Relaxed structures from a DFT study of EtSH adsorbed on bare θ-TaN(0001), ending in Ta

They can include metastable forms and reference structures, such as a clean host or a free molecule. Learned potentials proposed many of the starting structures, and made any amorphous part.

A slab (C2H6N36STa48), relaxed in r2SCAN+rVV10 with the first 36 atoms held:
93
Lattice="10.1499 0 0 -5.0749 8.79 0 0 0 30" pbc="T T F"
Ta 0 0 5
Ta 5.075 0 5
Ta 2.537 1.465 5
Ta 7.612 1.465 5
Ta 0 2.93 5
Ta 5.075 2.93 5
Ta -2.537 4.395 5
Ta 2.537 4.395 5
Ta 0 5.86 5
Ta 5.075 5.86 5
Ta -2.537 7.325 5
Ta 2.537 7.325 5
N 3.383 0 6.44
N 8.458 0 6.44
N 0.846 1.465 6.44
N 5.921 1.465 6.44
N -1.692 2.93 6.44
N 3.383 2.93 6.44
N 0.846 4.395 6.44
N 5.921 4.395 6.44
N -1.692 5.86 6.44
N 3.383 5.86 6.44
N -4.229 7.325 6.44
N 0.846 7.325 6.44
Ta 0 0 7.88
Ta 5.075 0 7.88
Ta 2.537 1.465 7.88
Ta 7.612 1.465 7.88
Ta 0 2.93 7.88
Ta 5.075 2.93 7.88
Ta -2.537 4.395 7.88
Ta 2.537 4.395 7.88
Ta 0 5.86 7.88
Ta 5.075 5.86 7.88
Ta -2.537 7.325 7.88
Ta 2.537 7.325 7.88
N 0.845 1.465 9.322
N 5.92 1.463 9.321
N -1.693 2.931 9.323
N 3.383 2.929 9.322
N 0.844 4.396 9.323
N 5.923 4.395 9.322
N -1.692 5.858 9.326
N 3.384 5.859 9.321
N -4.229 7.324 9.321
N 0.844 7.322 9.322
N -1.692 8.789 9.321
N 3.383 8.789 9.322
Ta -0.001 0.001 10.767
Ta 2.537 1.466 10.767
Ta 7.612 1.466 10.768
Ta -0.001 2.932 10.769
Ta 5.075 2.928 10.766
Ta -2.537 4.395 10.777
Ta 2.537 4.396 10.767
Ta -0.001 5.859 10.776
Ta 5.076 5.86 10.768
Ta -2.536 7.322 10.77
Ta 2.538 7.324 10.766
Ta -0.001 8.789 10.768
N 3.38 0.002 12.176
N 0.84 1.47 12.18
N 5.917 1.459 12.176
N -1.686 2.921 12.186
N 3.386 2.927 12.177
N 0.851 4.384 12.185
N 5.908 4.39 12.18
N -1.692 5.856 12.197
N 3.388 5.859 12.177
N 0.853 7.331 12.178
N 5.916 7.328 12.176
N 3.382 8.786 12.176
Ta 10.143 0.006 13.646
Ta 7.61 1.438 13.643
Ta 2.534 1.47 13.648
Ta 0.009 2.916 13.638
Ta 5.084 2.93 13.641
Ta 2.56 4.381 13.641
Ta 5.075 5.861 13.646
Ta 2.529 7.317 13.641
Ta -2.568 7.369 13.639
Ta -0.004 8.785 13.644
Ta 7.593 4.372 13.673
Ta 0.029 5.861 13.669
S -1.228 5.059 15.617
H -2.402 6.958 16.397
H -0.696 4.173 16.525
C -1.825 6.197 16.939
H -0.022 7.365 17.063
H -2.518 5.612 17.548
C -0.676 6.788 17.721
H -0.081 6.01 18.203
H -1.06 7.45 18.499

A slab (C2H6N36STa48), relaxed in r2SCAN+rVV10 with the first 36 atoms held:
93
Lattice="10.1499 0 0 -5.0749 8.79 0 0 0 30" pbc="T T F"
Ta 0 0 5
Ta 5.075 0 5
Ta 2.537 1.465 5
Ta 7.612 1.465 5
Ta 0 2.93 5
Ta 5.075 2.93 5
Ta -2.537 4.395 5
Ta 2.537 4.395 5
Ta 0 5.86 5
Ta 5.075 5.86 5
Ta -2.537 7.325 5
Ta 2.537 7.325 5
N 3.383 0 6.44
N 8.458 0 6.44
N 0.846 1.465 6.44
N 5.921 1.465 6.44
N -1.692 2.93 6.44
N 3.383 2.93 6.44
N 0.846 4.395 6.44
N 5.921 4.395 6.44
N -1.692 5.86 6.44
N 3.383 5.86 6.44
N -4.229 7.325 6.44
N 0.846 7.325 6.44
Ta 0 0 7.88
Ta 5.075 0 7.88
Ta 2.537 1.465 7.88
Ta 7.612 1.465 7.88
Ta 0 2.93 7.88
Ta 5.075 2.93 7.88
Ta -2.537 4.395 7.88
Ta 2.537 4.395 7.88
Ta 0 5.86 7.88
Ta 5.075 5.86 7.88
Ta -2.537 7.325 7.88
Ta 2.537 7.325 7.88
N 8.457 0 9.321
N 0.846 1.464 9.321
N 5.92 1.466 9.323
N 3.385 2.93 9.322
N 8.456 2.931 9.322
N 0.846 4.395 9.32
N 5.92 4.394 9.328
N -1.694 5.857 9.322
N 3.385 5.859 9.322
N 0.845 7.324 9.321
N 5.92 7.322 9.322
N -1.693 8.788 9.321
Ta 5.074 0.001 10.766
Ta 2.538 1.462 10.765
Ta 7.611 1.467 10.767
Ta 0 2.931 10.765
Ta 5.075 2.932 10.777
Ta 2.54 4.396 10.768
Ta 7.611 4.395 10.777
Ta 0.001 5.859 10.765
Ta 5.077 5.856 10.776
Ta -2.539 7.323 10.767
Ta 2.538 7.326 10.766
Ta 5.074 8.789 10.766
N 8.452 0.006 12.178
N 0.848 1.462 12.173
N 5.925 1.456 12.184
N 3.371 2.924 12.178
N 8.463 2.919 12.183
N 0.852 4.394 12.174
N 5.919 4.395 12.205
N -1.684 5.866 12.177
N 3.383 5.864 12.182
N 0.845 7.321 12.173
N 5.916 7.325 12.183
N -1.696 8.783 12.174
Ta -0.003 0.012 13.641
Ta 2.546 1.463 13.642
Ta 7.62 1.451 13.634
Ta 0.025 2.914 13.637
Ta 2.533 4.393 13.64
Ta -0.004 5.853 13.642
Ta -2.534 7.322 13.64
Ta 2.524 7.334 13.641
Ta -0.002 8.761 13.639
Ta 5.057 2.903 13.671
Ta -2.505 4.39 13.666
Ta 5.042 5.912 13.679
S 6.48 3.43 15.595
H 5.731 6.248 15.968
H 4.201 5.318 16.232
H 7.052 2.462 16.391
C 5.157 5.612 16.679
C 5.969 4.422 17.094
H 4.941 6.269 17.523
H 6.908 4.695 17.578
H 5.412 3.723 17.719

A slab (C2H6N36STa48), relaxed in r2SCAN+rVV10 with the first 36 atoms held:
93
Lattice="10.1499 0 0 -5.0749 8.79 0 0 0 30" pbc="T T F"
Ta 0 0 5
Ta 5.075 0 5
Ta 2.537 1.465 5
Ta 7.612 1.465 5
Ta 0 2.93 5
Ta 5.075 2.93 5
Ta -2.537 4.395 5
Ta 2.537 4.395 5
Ta 0 5.86 5
Ta 5.075 5.86 5
Ta -2.537 7.325 5
Ta 2.537 7.325 5
N 3.383 0 6.44
N 8.458 0 6.44
N 0.846 1.465 6.44
N 5.921 1.465 6.44
N -1.692 2.93 6.44
N 3.383 2.93 6.44
N 0.846 4.395 6.44
N 5.921 4.395 6.44
N -1.692 5.86 6.44
N 3.383 5.86 6.44
N -4.229 7.325 6.44
N 0.846 7.325 6.44
Ta 0 0 7.88
Ta 5.075 0 7.88
Ta 2.537 1.465 7.88
Ta 7.612 1.465 7.88
Ta 0 2.93 7.88
Ta 5.075 2.93 7.88
Ta -2.537 4.395 7.88
Ta 2.537 4.395 7.88
Ta 0 5.86 7.88
Ta 5.075 5.86 7.88
Ta -2.537 7.325 7.88
Ta 2.537 7.325 7.88
N 8.457 0.001 9.323
N 0.845 1.464 9.321
N 5.922 1.464 9.323
N 3.383 2.929 9.322
N 8.456 2.929 9.326
N 0.845 4.394 9.321
N 5.922 4.394 9.322
N -1.693 5.857 9.323
N 3.382 5.86 9.322
N -4.23 7.325 9.321
N 0.845 7.323 9.322
N -1.692 8.789 9.322
Ta 0 0.001 10.768
Ta 5.076 0 10.768
Ta 2.539 1.464 10.766
Ta 7.612 1.466 10.777
Ta -0.003 2.93 10.77
Ta 5.078 2.93 10.767
Ta 2.539 4.395 10.767
Ta 7.612 4.394 10.776
Ta -0.001 5.859 10.768
Ta 5.076 5.86 10.767
Ta -2.539 7.325 10.767
Ta 2.535 7.324 10.767
N 0.851 1.464 12.175
N 5.912 1.465 12.186
N 3.389 2.928 12.179
N 8.455 2.928 12.197
N 0.849 4.393 12.176
N 5.91 4.393 12.185
N -1.69 5.869 12.179
N 3.38 5.861 12.178
N 0.842 7.319 12.176
N 5.917 7.328 12.177
N -1.695 8.787 12.177
N 3.386 8.777 12.181
Ta 0 0 13.648
Ta 2.545 1.462 13.645
Ta 0.054 2.925 13.637
Ta 5.055 2.93 13.634
Ta 2.544 4.393 13.646
Ta -0.001 5.855 13.647
Ta 5.054 5.873 13.639
Ta -2.54 7.314 13.642
Ta 2.533 7.334 13.642
Ta -0.019 8.775 13.642
Ta 7.605 1.437 13.675
Ta -2.548 4.422 13.669
S 7.52 2.934 15.621
H 5.269 2.925 16.376
H -1.609 2.96 16.531
C 6.215 2.991 16.928
H 6.193 5.136 17.109
H 6.333 2.075 17.512
C 6.317 4.257 17.745
H 7.285 4.328 18.247
H 5.539 4.27 18.511

A slab (C2H6N36STa48), relaxed in r2SCAN+rVV10 with the first 36 atoms held:
93
Lattice="10.1499 0 0 -5.0749 8.79 0 0 0 30" pbc="T T F"
Ta 0 0 5
Ta 5.075 0 5
Ta 2.537 1.465 5
Ta 7.612 1.465 5
Ta 0 2.93 5
Ta 5.075 2.93 5
Ta -2.537 4.395 5
Ta 2.537 4.395 5
Ta 0 5.86 5
Ta 5.075 5.86 5
Ta -2.537 7.325 5
Ta 2.537 7.325 5
N 3.383 0 6.44
N 8.458 0 6.44
N 0.846 1.465 6.44
N 5.921 1.465 6.44
N -1.692 2.93 6.44
N 3.383 2.93 6.44
N 0.846 4.395 6.44
N 5.921 4.395 6.44
N -1.692 5.86 6.44
N 3.383 5.86 6.44
N -4.229 7.325 6.44
N 0.846 7.325 6.44
Ta 0 0 7.88
Ta 5.075 0 7.88
Ta 2.537 1.465 7.88
Ta 7.612 1.465 7.88
Ta 0 2.93 7.88
Ta 5.075 2.93 7.88
Ta -2.537 4.395 7.88
Ta 2.537 4.395 7.88
Ta 0 5.86 7.88
Ta 5.075 5.86 7.88
Ta -2.537 7.325 7.88
Ta 2.537 7.325 7.88
N 3.385 0 9.321
N 8.456 0.002 9.334
N 0.843 1.463 9.324
N 5.925 1.465 9.327
N 3.384 2.929 9.322
N 8.456 2.923 9.329
N 0.845 4.39 9.32
N 5.92 4.396 9.32
N -1.691 5.857 9.32
N 3.381 5.863 9.325
N 0.848 7.324 9.323
N 5.917 7.327 9.322
Ta -0.002 0.003 10.778
Ta 5.08 0.001 10.765
Ta 2.54 1.464 10.762
Ta 7.612 1.464 10.795
Ta -0.003 2.924 10.77
Ta 5.078 2.933 10.763
Ta 2.537 4.393 10.763
Ta 7.611 4.392 10.761
Ta 0 5.852 10.759
Ta 5.071 5.867 10.766
Ta -2.536 7.325 10.758
Ta 2.534 7.328 10.779
N 8.45 0.004 12.241
N 0.859 1.475 12.179
N 5.91 1.469 12.197
N 3.39 2.922 12.174
N 8.45 2.923 12.214
N 0.84 4.38 12.182
N 5.915 4.409 12.172
N -1.685 5.864 12.166
N 3.38 5.853 12.185
N -4.216 7.321 12.172
N 0.832 7.32 12.172
N -1.684 8.787 12.174
Ta 2.541 1.462 13.639
Ta 0.04 2.925 13.647
Ta 5.047 2.932 13.625
Ta -2.554 4.437 13.621
Ta 2.514 4.366 13.629
Ta 5.109 5.832 13.634
Ta -0.004 5.875 13.623
Ta -2.523 7.316 13.632
Ta -0.02 8.771 13.626
Ta 2.504 7.297 13.667
Ta -4.996 8.768 13.663
Ta 7.6 1.49 13.763
H 3.373 5.768 14.728
C -1.704 3.098 15.323
S 3.583 8.566 15.429
H -1.859 4.231 15.503
H 6.73 1.707 15.74
H -0.658 3.009 15.74
C 7.474 2.393 16.27
H 6.798 3.126 16.715
H 7.962 1.795 17.038

A slab (C2H6N36STa48), relaxed in rev-vdW-DF2 with the first 36 atoms held:
93
Lattice="10.1844 0 0 -5.0922 8.8199 0 0 0 30.102" pbc="T T F"
Ta 0 0 5.017
Ta 5.092 0 5.017
Ta 2.546 1.47 5.017
Ta 7.638 1.47 5.017
Ta 0 2.94 5.017
Ta 5.092 2.94 5.017
Ta -2.546 4.41 5.017
Ta 2.546 4.41 5.017
Ta 0 5.88 5.017
Ta 5.092 5.88 5.017
Ta -2.546 7.35 5.017
Ta 2.546 7.35 5.017
N 3.394 0 6.462
N 8.487 0 6.462
N 0.849 1.47 6.462
N 5.941 1.47 6.462
N -1.698 2.94 6.462
N 3.395 2.94 6.462
N 0.849 4.41 6.462
N 5.941 4.41 6.462
N -1.698 5.88 6.462
N 3.394 5.88 6.462
N -4.243 7.35 6.462
N 0.849 7.35 6.462
Ta 0 0 7.907
Ta 5.092 0 7.907
Ta 2.546 1.47 7.907
Ta 7.638 1.47 7.907
Ta 0 2.94 7.907
Ta 5.092 2.94 7.907
Ta -2.546 4.41 7.907
Ta 2.546 4.41 7.907
Ta 0 5.88 7.907
Ta 5.092 5.88 7.907
Ta -2.546 7.35 7.907
Ta 2.546 7.35 7.907
N 3.395 -0.001 9.353
N 8.486 -0.001 9.354
N 0.848 1.47 9.354
N 5.94 1.469 9.354
N -1.698 2.941 9.355
N 3.395 2.939 9.354
N 0.847 4.411 9.355
N 5.943 4.41 9.354
N -1.697 5.878 9.358
N 3.395 5.88 9.353
N -4.244 7.349 9.353
N 0.847 7.347 9.354
Ta -0.001 0.001 10.803
Ta 2.546 1.471 10.803
Ta 7.638 1.471 10.804
Ta -0.001 2.942 10.805
Ta 5.093 2.938 10.803
Ta -2.546 4.41 10.812
Ta 2.546 4.411 10.803
Ta -0.001 5.879 10.811
Ta 5.093 5.88 10.804
Ta -2.545 7.348 10.806
Ta 2.547 7.349 10.802
Ta 0 8.819 10.804
N 3.393 0.003 12.217
N 0.844 1.475 12.221
N 5.937 1.465 12.219
N -1.692 2.932 12.23
N 3.398 2.937 12.219
N 0.853 4.399 12.229
N 5.931 4.405 12.222
N -1.697 5.876 12.24
N 3.399 5.879 12.219
N 0.856 7.354 12.22
N 5.935 7.353 12.217
N 3.393 8.816 12.219
Ta 10.178 0.005 13.689
Ta 7.637 1.445 13.686
Ta 2.545 1.476 13.69
Ta 0.012 2.921 13.68
Ta 5.101 2.941 13.685
Ta 2.567 4.396 13.684
Ta 7.617 4.391 13.716
Ta 0.028 5.884 13.713
Ta 5.093 5.884 13.688
Ta 2.539 7.342 13.684
Ta -2.574 7.39 13.679
Ta -0.006 8.816 13.687
S -1.223 5.059 15.671
H -2.406 6.956 16.476
H -0.681 4.157 16.582
C -1.814 6.196 17.017
H -0.009 7.383 17.119
H -2.499 5.596 17.636
C -0.656 6.794 17.786
H -0.043 6.014 18.265
H -1.037 7.456 18.578

A slab (C2H6N36STa48), relaxed in vdW-DF2 with the first 36 atoms held:
93
Lattice="10.427 0 0 -5.2135 9.03 0 0 0 30.819" pbc="T T F"
Ta 0 0 5.137
Ta 5.214 0 5.137
Ta 2.606 1.505 5.137
Ta 7.82 1.505 5.137
Ta 0 3.01 5.137
Ta 5.214 3.01 5.137
Ta -2.606 4.515 5.137
Ta 2.606 4.515 5.137
Ta 0 6.02 5.137
Ta 5.213 6.02 5.137
Ta -2.606 7.525 5.137
Ta 2.606 7.525 5.137
N 3.475 0 6.616
N 8.689 0 6.616
N 0.869 1.505 6.616
N 6.083 1.505 6.616
N -1.738 3.01 6.616
N 3.475 3.01 6.616
N 0.869 4.515 6.616
N 6.083 4.515 6.616
N -1.738 6.02 6.616
N 3.475 6.02 6.616
N -4.345 7.525 6.616
N 0.869 7.525 6.616
Ta 0 0 8.095
Ta 5.214 0 8.095
Ta 2.606 1.505 8.095
Ta 7.82 1.505 8.095
Ta 0 3.01 8.095
Ta 5.214 3.01 8.095
Ta -2.606 4.515 8.095
Ta 2.606 4.515 8.095
Ta 0 6.02 8.095
Ta 5.213 6.02 8.095
Ta -2.606 7.525 8.095
Ta 2.606 7.525 8.095
N 3.476 -0.001 9.575
N 8.688 -0.001 9.575
N 0.868 1.505 9.575
N 6.081 1.504 9.575
N -1.739 3.011 9.578
N 3.476 3.009 9.575
N 0.867 4.516 9.577
N 6.085 4.515 9.577
N -1.738 6.018 9.581
N 3.476 6.019 9.575
N 0.867 7.522 9.577
N 6.082 7.524 9.575
Ta 10.425 0.001 11.059
Ta 2.607 1.507 11.06
Ta 7.819 1.506 11.062
Ta -0.002 3.014 11.062
Ta 5.214 3.008 11.061
Ta -2.605 4.515 11.074
Ta 2.607 4.516 11.062
Ta -0.002 6.018 11.073
Ta 5.215 6.02 11.063
Ta -2.605 7.522 11.063
Ta 2.607 7.524 11.061
Ta 0 9.028 11.063
N 3.472 0.003 12.497
N 0.862 1.512 12.499
N 6.079 1.499 12.5
N 3.478 3.008 12.501
N 8.692 3.002 12.513
N 0.873 4.507 12.512
N 6.077 4.509 12.508
N -1.737 6.015 12.526
N 3.481 6.018 12.501
N 0.873 7.524 12.507
N 6.077 7.529 12.496
N 3.473 9.026 12.5
Ta 10.417 0.004 14.02
Ta 2.606 1.512 14.021
Ta 7.821 1.478 14.017
Ta 0.02 2.976 14.005
Ta 5.225 3.013 14.016
Ta 2.628 4.499 14.016
Ta 5.211 6.024 14.022
Ta 2.596 7.515 14.016
Ta -2.644 7.579 14.005
Ta -0.006 9.029 14.02
Ta 7.794 4.492 14.065
Ta 0.032 6.026 14.062
S -1.255 5.185 16.085
H -0.714 4.271 16.972
H -2.45 7.073 16.99
C -1.862 6.305 17.496
H -0.061 7.506 17.663
H -2.528 5.678 18.092
C -0.699 6.885 18.297
H -0.086 6.097 18.741
H -1.088 7.506 19.108

A slab (C2H6N36STa48), relaxed in rev-vdW-DF2 with the first 36 atoms held:
93
Lattice="10.1844 0 0 -5.0922 8.8199 0 0 0 30.102" pbc="T T F"
Ta 0 0 5.017
Ta 5.092 0 5.017
Ta 2.546 1.47 5.017
Ta 7.638 1.47 5.017
Ta 0 2.94 5.017
Ta 5.092 2.94 5.017
Ta -2.546 4.41 5.017
Ta 2.546 4.41 5.017
Ta 0 5.88 5.017
Ta 5.092 5.88 5.017
Ta -2.546 7.35 5.017
Ta 2.546 7.35 5.017
N 3.394 0 6.462
N 8.487 0 6.462
N 0.849 1.47 6.462
N 5.941 1.47 6.462
N -1.698 2.94 6.462
N 3.395 2.94 6.462
N 0.849 4.41 6.462
N 5.941 4.41 6.462
N -1.698 5.88 6.462
N 3.394 5.88 6.462
N -4.243 7.35 6.462
N 0.849 7.35 6.462
Ta 0 0 7.907
Ta 5.092 0 7.907
Ta 2.546 1.47 7.907
Ta 7.638 1.47 7.907
Ta 0 2.94 7.907
Ta 5.092 2.94 7.907
Ta -2.546 4.41 7.907
Ta 2.546 4.41 7.907
Ta 0 5.88 7.907
Ta 5.092 5.88 7.907
Ta -2.546 7.35 7.907
Ta 2.546 7.35 7.907
N 3.396 0 9.354
N 8.486 0.001 9.363
N 0.846 1.468 9.356
N 5.944 1.47 9.357
N 3.395 2.939 9.355
N 8.485 2.936 9.359
N 0.848 4.406 9.353
N 5.942 4.411 9.352
N -1.697 5.879 9.353
N 3.393 5.882 9.356
N 0.85 7.349 9.354
N 5.938 7.352 9.354
Ta -0.002 0.001 10.814
Ta 5.096 0.001 10.802
Ta 2.547 1.469 10.8
Ta 7.637 1.47 10.825
Ta -0.002 2.936 10.806
Ta 5.094 2.942 10.8
Ta -2.545 4.409 10.799
Ta 2.546 4.407 10.801
Ta 0 5.874 10.797
Ta 5.09 5.884 10.802
Ta -2.545 7.352 10.798
Ta 2.543 7.351 10.81
N 3.4 0.001 12.221
N 0.854 1.477 12.223
N 5.93 1.474 12.23
N 3.398 2.93 12.218
N 8.484 2.94 12.248
N 0.845 4.401 12.221
N 5.94 4.417 12.214
N -1.691 5.887 12.211
N 3.396 5.87 12.224
N -4.235 7.344 12.216
N 0.836 7.349 12.215
N 3.393 8.818 12.273
Ta 5.075 0.005 13.678
Ta 2.544 1.471 13.687
Ta 7.63 1.501 13.747
Ta 0.046 2.944 13.694
Ta 5.078 2.931 13.674
Ta 2.528 4.383 13.676
Ta 7.615 4.444 13.677
Ta 5.126 5.846 13.673
Ta -0.004 5.904 13.668
Ta -2.548 7.339 13.682
Ta 2.515 7.324 13.698
Ta -5.03 8.803 13.707
H 3.389 5.804 14.784
C -1.661 3.148 15.404
H -1.838 4.303 15.508
S 3.454 8.706 15.453
H -0.522 3.166 15.651
H 6.911 2.261 16.624
C 7.93 2.653 16.754
H 8.553 1.866 17.192
H 7.876 3.493 17.465

A slab (C2H6N36STa48), relaxed in vdW-DF2 with the first 36 atoms held:
93
Lattice="10.427 0 0 -5.2135 9.03 0 0 0 30.819" pbc="T T F"
Ta 0 0 5.137
Ta 5.214 0 5.137
Ta 2.606 1.505 5.137
Ta 7.82 1.505 5.137
Ta 0 3.01 5.137
Ta 5.214 3.01 5.137
Ta -2.606 4.515 5.137
Ta 2.606 4.515 5.137
Ta 0 6.02 5.137
Ta 5.213 6.02 5.137
Ta -2.606 7.525 5.137
Ta 2.606 7.525 5.137
N 3.475 0 6.616
N 8.689 0 6.616
N 0.869 1.505 6.616
N 6.083 1.505 6.616
N -1.738 3.01 6.616
N 3.475 3.01 6.616
N 0.869 4.515 6.616
N 6.083 4.515 6.616
N -1.738 6.02 6.616
N 3.475 6.02 6.616
N -4.345 7.525 6.616
N 0.869 7.525 6.616
Ta 0 0 8.095
Ta 5.214 0 8.095
Ta 2.606 1.505 8.095
Ta 7.82 1.505 8.095
Ta 0 3.01 8.095
Ta 5.214 3.01 8.095
Ta -2.606 4.515 8.095
Ta 2.606 4.515 8.095
Ta 0 6.02 8.095
Ta 5.213 6.02 8.095
Ta -2.606 7.525 8.095
Ta 2.606 7.525 8.095
N 3.477 0 9.576
N 8.688 0.001 9.587
N 0.865 1.503 9.579
N 6.086 1.505 9.579
N 3.476 3.009 9.577
N 8.688 3.005 9.583
N 0.867 4.511 9.575
N 6.083 4.516 9.574
N -1.737 6.018 9.575
N 3.474 6.022 9.578
N 0.871 7.524 9.576
N 6.079 7.527 9.577
Ta 5.218 0.001 11.059
Ta 10.424 0.002 11.075
Ta 2.608 1.504 11.058
Ta 7.819 1.505 11.086
Ta -0.004 3.004 11.067
Ta 5.216 3.014 11.057
Ta -2.605 4.513 11.058
Ta 2.608 4.512 11.057
Ta 0 6.012 11.054
Ta 5.211 6.026 11.06
Ta -2.605 7.527 11.055
Ta 2.604 7.526 11.069
N 3.482 0.001 12.503
N 0.875 1.512 12.511
N 6.07 1.511 12.512
N 3.478 3.001 12.5
N 8.682 3.009 12.54
N 0.868 4.499 12.506
N 6.087 4.527 12.499
N -1.735 6.024 12.495
N 3.473 6.011 12.505
N -4.334 7.522 12.498
N 0.86 7.521 12.495
N 3.469 9.027 12.566
Ta 5.19 0.007 14.004
Ta 2.601 1.506 14.017
Ta 0.061 3.024 14.032
Ta 5.194 2.991 14.002
Ta 2.587 4.488 14.005
Ta 7.791 4.553 14.017
Ta 5.257 5.973 14.002
Ta -0.002 6.053 13.995
Ta -2.611 7.511 14.01
Ta 2.572 7.5 14.034
Ta -5.139 9.01 14.048
Ta 7.806 1.538 14.086
H 3.483 5.934 15.103
C -1.724 3.239 15.841
S 3.539 8.913 15.818
H -1.938 4.358 15.924
H -0.604 3.26 16.049
H 7.068 2.46 17.112
C 8.119 2.732 17.206
H 8.671 1.869 17.569
H 8.197 3.526 17.954
